Relaxed structures from a DFT study of interstitial N at the (112)[1-10] symmetric tilt grain boundary in C11b MoSi2

They can include metastable forms and reference structures, such as a clean host or a free molecule. Learned potentials proposed many of the starting structures, and made any amorphous part.

A slab (Mo56NSi112), relaxed in r2SCAN with the first 20 atoms held:
169
Lattice="9.056 0 0 4.528 9.0347 0 0 0 40.27" pbc="T T F"
Si 5.659 2.78 17.809
Si 10.187 2.78 17.809
Si 5.659 7.297 17.809
Si 10.187 7.297 17.809
Si 3.395 4.061 18.023
Si 7.923 4.061 18.023
Si 7.923 8.578 18.023
Si 12.451 8.578 18.023
Mo 1.131 0.563 19.155
Mo 5.659 0.563 19.155
Mo 5.659 5.081 19.155
Mo 10.187 5.081 19.155
Si 3.395 4.065 20.284
Si 7.923 4.065 20.284
Si 7.923 8.582 20.284
Si 12.451 8.582 20.284
Si 5.659 2.782 20.499
Si 10.187 2.782 20.499
Si 5.659 7.3 20.499
Si 10.187 7.3 20.499
Si 8.007 7.023 6.15
N 7.358 8.708 6.385
Si 7.904 2.134 6.475
Si 3.217 1.561 6.604
Si 3.53 6.546 6.577
Mo 5.731 7.445 7.247
Mo 5.587 2.728 7.254
Mo 10.175 2.816 7.311
Mo 10.289 7.304 7.29
Si 3.385 3.922 7.865
Si 7.877 3.979 7.914
Si 12.47 8.498 7.927
Si 8.099 8.503 8.051
Si 5.65 5.133 8.297
Si 5.721 0.58 8.431
Si 10.196 5.102 8.417
Si 1.093 0.632 8.502
Mo 3.389 1.71 9.225
Mo 7.919 1.739 9.19
Mo 3.429 6.245 9.199
Mo 7.914 6.265 9.186
Si 5.642 2.855 9.771
Si 10.195 2.861 9.815
Si 10.206 7.345 9.803
Si 5.674 7.364 9.79
Si 3.402 4.005 10.441
Si 7.919 3.992 10.465
Si 7.908 8.5 10.524
Si 12.46 8.504 10.475
Mo 1.126 0.604 11.147
Mo 5.665 0.599 11.131
Mo 5.665 5.115 11.117
Mo 10.188 5.116 11.133
Si 7.926 6.236 11.744
Si 3.401 1.728 11.778
Si 7.918 1.728 11.764
Si 3.399 6.237 11.763
Si 5.661 2.871 12.437
Si 10.187 2.87 12.45
Si 5.66 7.383 12.445
Si 10.19 7.385 12.447
Mo 3.396 3.996 13.071
Mo 7.924 3.996 13.073
Mo 7.926 8.511 13.082
Mo 12.452 8.511 13.077
Si 1.131 0.597 13.736
Si 5.662 0.598 13.729
Si 5.66 5.114 13.717
Si 10.187 5.115 13.729
Si 3.396 1.743 14.415
Si 7.924 1.743 14.411
Si 3.397 6.259 14.411
Si 7.923 6.259 14.409
Mo 5.659 2.866 15.063
Mo 10.188 2.866 15.068
Mo 5.66 7.382 15.065
Mo 10.187 7.383 15.066
Si 3.396 4.002 15.596
Si 7.922 4.001 15.598
Si 7.923 8.517 15.602
Si 12.451 8.518 15.599
Si 1.131 0.604 16.403
Si 5.66 0.605 16.401
Si 5.659 5.122 16.399
Si 10.187 5.122 16.402
Mo 3.396 1.739 16.957
Mo 7.923 1.739 16.956
Mo 3.396 6.256 16.956
Mo 7.923 6.256 16.956
Mo 3.395 1.741 21.355
Mo 7.923 1.741 21.355
Mo 3.395 6.258 21.355
Mo 7.923 6.258 21.355
Si 1.131 0.607 21.903
Si 5.659 0.607 21.903
Si 5.659 5.124 21.902
Si 10.187 5.124 21.902
Si 3.395 4.004 22.71
Si 7.923 4.004 22.71
Si 7.923 8.521 22.71
Si 12.451 8.521 22.71
Mo 5.659 2.869 23.245
Mo 10.187 2.869 23.245
Mo 5.659 7.386 23.245
Mo 10.187 7.386 23.245
Si 3.395 1.748 23.897
Si 7.923 1.748 23.897
Si 3.395 6.266 23.897
Si 7.923 6.266 23.897
Si 1.131 0.6 24.573
Si 5.659 0.6 24.573
Si 5.659 5.118 24.573
Si 10.187 5.118 24.573
Mo 3.395 4.002 25.239
Mo 7.923 4.002 25.239
Mo 7.923 8.519 25.239
Mo 12.451 8.519 25.239
Si 5.659 2.879 25.86
Si 10.186 2.879 25.86
Si 5.659 7.396 25.86
Si 10.187 7.396 25.86
Si 3.394 1.731 26.546
Si 7.922 1.731 26.546
Si 3.394 6.248 26.546
Si 7.922 6.248 26.546
Mo 1.131 0.611 27.176
Mo 5.659 0.611 27.176
Mo 5.659 5.129 27.176
Mo 10.187 5.129 27.176
Si 3.395 4.004 27.838
Si 7.923 4.004 27.838
Si 7.923 8.521 27.838
Si 12.451 8.521 27.838
Si 5.659 2.856 28.502
Si 10.186 2.856 28.502
Si 5.659 7.374 28.502
Si 10.187 7.374 28.502
Mo 3.395 1.735 29.139
Mo 7.923 1.735 29.139
Mo 3.395 6.252 29.139
Mo 7.923 6.252 29.139
Si 1.131 0.609 29.79
Si 5.659 0.609 29.79
Si 5.659 5.126 29.79
Si 10.187 5.126 29.79
Si 3.395 3.981 30.468
Si 7.923 3.981 30.468
Si 7.923 8.498 30.468
Si 12.451 8.498 30.468
Mo 5.659 2.866 31.075
Mo 10.187 2.866 31.075
Mo 5.659 7.383 31.075
Mo 10.187 7.383 31.075
Si 3.395 1.733 31.846
Si 7.923 1.733 31.846
Si 3.395 6.25 31.846
Si 7.923 6.25 31.846
Si 1.131 0.61 32.333
Si 5.659 0.61 32.333
Si 5.659 5.127 32.333
Si 10.187 5.127 32.333
Mo 3.395 3.944 32.977
Mo 7.923 3.944 32.977
Mo 7.923 8.462 32.977
Mo 12.451 8.462 32.977
Si 5.658 3.276 33.77
Si 10.186 3.276 33.77
Si 5.658 7.793 33.77
Si 10.186 7.793 33.77
